Relaxed structures: LaZn2GaGe

One point defect at a time was put into LaZn2GaGe: Ga vacancy; Ge-on-Ga antisite; Ge vacancy. The perfect cell has 40 atoms. Its lattice was held, and the atoms relaxed.

LaZn2GaGe (P4/nmm), relaxed in r2SCAN:
{"group": "P4/nmm", "origin": 2, "cell": {"a": 4.309, "c": 10.504}, "sites": [["Ga", "2b", 0.25, 0.75, 0.5], ["Ge", "2c", 0.25, 0.25, 0.864], ["La", "2c", 0.25, 0.25, 0.2524], ["Zn", "2a", 0.25, 0.75, 0], ["Zn", "2c", 0.25, 0.25, 0.629]]}

LaZn2GaGe (P4/nmm), relaxed in PBEsol:
{"group": "P4/nmm", "origin": 2, "cell": {"a": 4.259, "c": 10.44}, "sites": [["Ga", "2b", 0.25, 0.75, 0.5], ["Ge", "2c", 0.25, 0.25, 0.8636], ["La", "2c", 0.25, 0.25, 0.2508], ["Zn", "2a", 0.25, 0.75, 0], ["Zn", "2c", 0.25, 0.25, 0.6299]]}

LaZn2GaGe (P4/nmm), relaxed in r2SCAN+D3(BJ)-ATM+SOC:
{"group": "P4/nmm", "origin": 2, "cell": {"a": 4.288, "c": 10.464}, "sites": [["Ga", "2b", 0.25, 0.75, 0.5], ["Ge", "2c", 0.25, 0.25, 0.864], ["La", "2c", 0.25, 0.25, 0.2523], ["Zn", "2a", 0.25, 0.75, 0], ["Zn", "2c", 0.25, 0.25, 0.6292]]}

A neutral Ga vacancy in LaZn2GaGe (P4/nmm), 40-atom cell, relaxed in r2SCAN:
{"group": "I-4m2", "cell": {"a": 8.617, "c": 21.007}, "sites": [["Ga", "2b", 0, 0, 0.5], ["Ga", "4f", 0, 0.5, 0.5009], ["Ga", "8g", 0.2464, 0.2464, 0], ["Ge", "8i", 0, 0.2489, 0.8196], ["Ge", "8i", 0, 0.2496, 0.3183], ["La", "8i", 0, 0.2506, 0.6236], ["La", "8i", 0, 0.2537, 0.1231], ["Zn", "2c", 0, 0.5, 0.25], ["Zn", "2d", 0, 0.5, 0.75], ["Zn", "4e", 0, 0, 0.2498], ["Zn", "8h", 0.2493, 0.2507, 0.75], ["Zn", "8i", 0, 0.2422, 0.9388], ["Zn", "8i", 0, 0.2497, 0.4365]]}

A neutral Ga vacancy in LaZn2GaGe (P4/nmm), 40-atom cell, relaxed in PBEsol:
{"group": "I-4m2", "cell": {"a": 8.518, "c": 20.879}, "sites": [["Ga", "2b", 0, 0, 0.5], ["Ga", "4f", 0, 0.5, 0.5025], ["Ga", "8g", 0.2484, 0.2484, 0], ["Ge", "8i", 0, 0.249, 0.3182], ["Ge", "8i", 0, 0.2493, 0.8207], ["La", "8i", 0, 0.2514, 0.6244], ["La", "8i", 0, 0.2542, 0.1245], ["Zn", "2c", 0, 0.5, 0.25], ["Zn", "2d", 0, 0.5, 0.75], ["Zn", "4e", 0, 0, 0.2493], ["Zn", "8h", 0.2482, 0.2518, 0.75], ["Zn", "8i", 0, 0.2325, 0.9399], ["Zn", "8i", 0, 0.2506, 0.4358]]}

A neutral Ga vacancy in LaZn2GaGe (P4/nmm), 40-atom cell, relaxed in r2SCAN+D3(BJ)-ATM+SOC:
{"group": "I-4m2", "cell": {"a": 8.575, "c": 20.928}, "sites": [["Ga", "2b", 0, 0, 0.5], ["Ga", "4f", 0, 0.5, 0.5011], ["Ga", "8g", 0.2468, 0.2468, 0], ["Ge", "8i", 0, 0.2489, 0.8197], ["Ge", "8i", 0, 0.2495, 0.3183], ["La", "8i", 0, 0.2508, 0.6236], ["La", "8i", 0, 0.2536, 0.1231], ["Zn", "2c", 0, 0.5, 0.25], ["Zn", "2d", 0, 0.5, 0.75], ["Zn", "4e", 0, 0, 0.2498], ["Zn", "8h", 0.2493, 0.2507, 0.75], ["Zn", "8i", 0, 0.2408, 0.9389], ["Zn", "8i", 0, 0.2497, 0.4364]]}

A neutral Ge-on-Ga antisite in LaZn2GaGe (P4/nmm), 40-atom cell, relaxed in r2SCAN:
{"group": "I-4m2", "cell": {"a": 8.617, "c": 21.007}, "sites": [["Ga", "2c", 0, 0.5, 0.25], ["Ga", "4e", 0, 0, 0.2487], ["Ga", "8h", 0.2472, 0.2528, 0.25], ["Ge", "2d", 0, 0.5, 0.75], ["Ge", "8i", 0, 0.2501, 0.0676], ["Ge", "8i", 0, 0.2503, 0.5684], ["La", "8i", 0, 0.2497, 0.3739], ["La", "8i", 0, 0.2499, 0.8734], ["Zn", "2a", 0, 0, 0], ["Zn", "2b", 0, 0, 0.5], ["Zn", "4f", 0, 0.5, 0.5003], ["Zn", "8g", 0.2499, 0.2499, 0.5], ["Zn", "8i", 0, 0.2461, 0.6863], ["Zn", "8i", 0, 0.251, 0.1847]]}

A neutral Ge-on-Ga antisite in LaZn2GaGe (P4/nmm), 40-atom cell, relaxed in PBEsol:
{"group": "I-4m2", "cell": {"a": 8.518, "c": 20.879}, "sites": [["Ga", "2b", 0, 0, 0.5], ["Ga", "4f", 0, 0.5, 0.0013], ["Ga", "8g", 0.2475, 0.2475, 0.5], ["Ge", "2a", 0, 0, 0], ["Ge", "8i", 0, 0.2497, 0.8185], ["Ge", "8i", 0, 0.25, 0.3179], ["La", "8i", 0, 0.2499, 0.1243], ["La", "8i", 0, 0.2502, 0.6247], ["Zn", "2c", 0, 0.5, 0.25], ["Zn", "2d", 0, 0.5, 0.75], ["Zn", "4e", 0, 0, 0.2498], ["Zn", "8h", 0.2498, 0.2502, 0.75], ["Zn", "8i", 0, 0.249, 0.4343], ["Zn", "8i", 0, 0.2538, 0.9357]]}

A neutral Ge-on-Ga antisite in LaZn2GaGe (P4/nmm), 40-atom cell, relaxed in r2SCAN+D3(BJ)-ATM+SOC:
{"group": "I-4m2", "cell": {"a": 8.575, "c": 20.928}, "sites": [["Ga", "2c", 0, 0.5, 0.25], ["Ga", "4e", 0, 0, 0.2487], ["Ga", "8h", 0.2472, 0.2528, 0.25], ["Ge", "2d", 0, 0.5, 0.75], ["Ge", "8i", 0, 0.25, 0.0677], ["Ge", "8i", 0, 0.2503, 0.5684], ["La", "8i", 0, 0.2497, 0.374], ["La", "8i", 0, 0.25, 0.8735], ["Zn", "2a", 0, 0, 0], ["Zn", "2b", 0, 0, 0.5], ["Zn", "4f", 0, 0.5, 0.5002], ["Zn", "8g", 0.2499, 0.2499, 0.5], ["Zn", "8i", 0, 0.2461, 0.6862], ["Zn", "8i", 0, 0.251, 0.1846]]}

A neutral Ge vacancy in LaZn2GaGe (P4/nmm), 40-atom cell, relaxed in r2SCAN:
{"group": "I4mm", "cell": {"a": 8.617, "c": 21.007}, "sites": [["Ga", "8d", 0, 0.2441, 0.2517], ["Ga", "8d", 0, 0.2506, 0.75], ["Ge", "2a", 0, 0, 0.9334], ["Ge", "4b", 0, 0.5, 0.4349], ["Ge", "8c", 0.2466, 0.2466, 0.5664], ["La", "2a", 0, 0, 0.1286], ["La", "2a", 0, 0, 0.6252], ["La", "4b", 0, 0.5, 0.1239], ["La", "8c", 0.2473, 0.2473, 0.8758], ["Zn", "2a", 0, 0, 0.3265], ["Zn", "2a", 0, 0, 0.8153], ["Zn", "4b", 0, 0.5, 0.3154], ["Zn", "8c", 0.2492, 0.2492, 0.1852], ["Zn", "8d", 0, 0.2217, 0.4918], ["Zn", "8d", 0, 0.2512, 0.0018]]}

A neutral Ge vacancy in LaZn2GaGe (P4/nmm), 40-atom cell, relaxed in PBEsol:
{"group": "I4mm", "cell": {"a": 8.518, "c": 20.879}, "sites": [["Ga", "8d", 0, 0.2401, 0.2531], ["Ga", "8d", 0, 0.2513, 0.7494], ["Ge", "2a", 0, 0, 0.9328], ["Ge", "4b", 0, 0.5, 0.4347], ["Ge", "8c", 0.2458, 0.2458, 0.5662], ["La", "2a", 0, 0, 0.1268], ["La", "2a", 0, 0, 0.6242], ["La", "4b", 0, 0.5, 0.1233], ["La", "8c", 0.2456, 0.2456, 0.876], ["Zn", "2a", 0, 0, 0.335], ["Zn", "2a", 0, 0, 0.8147], ["Zn", "4b", 0, 0.5, 0.3155], ["Zn", "8c", 0.2479, 0.2479, 0.1848], ["Zn", "8d", 0, 0.2214, 0.4907], ["Zn", "8d", 0, 0.251, 0.0018]]}

A neutral Ge vacancy in LaZn2GaGe (P4/nmm), 40-atom cell, relaxed in r2SCAN+D3(BJ)-ATM+SOC:
{"group": "I4mm", "cell": {"a": 8.575, "c": 20.928}, "sites": [["Ga", "8d", 0, 0.2436, 0.2518], ["Ga", "8d", 0, 0.2507, 0.75], ["Ge", "2a", 0, 0, 0.9333], ["Ge", "4b", 0, 0.5, 0.4349], ["Ge", "8c", 0.2465, 0.2465, 0.5663], ["La", "2a", 0, 0, 0.1283], ["La", "2a", 0, 0, 0.6253], ["La", "4b", 0, 0.5, 0.1239], ["La", "8c", 0.2473, 0.2473, 0.8758], ["Zn", "2a", 0, 0, 0.3275], ["Zn", "2a", 0, 0, 0.8153], ["Zn", "4b", 0, 0.5, 0.3155], ["Zn", "8c", 0.2491, 0.2491, 0.1851], ["Zn", "8d", 0, 0.2216, 0.4917], ["Zn", "8d", 0, 0.2511, 0.0018]]}
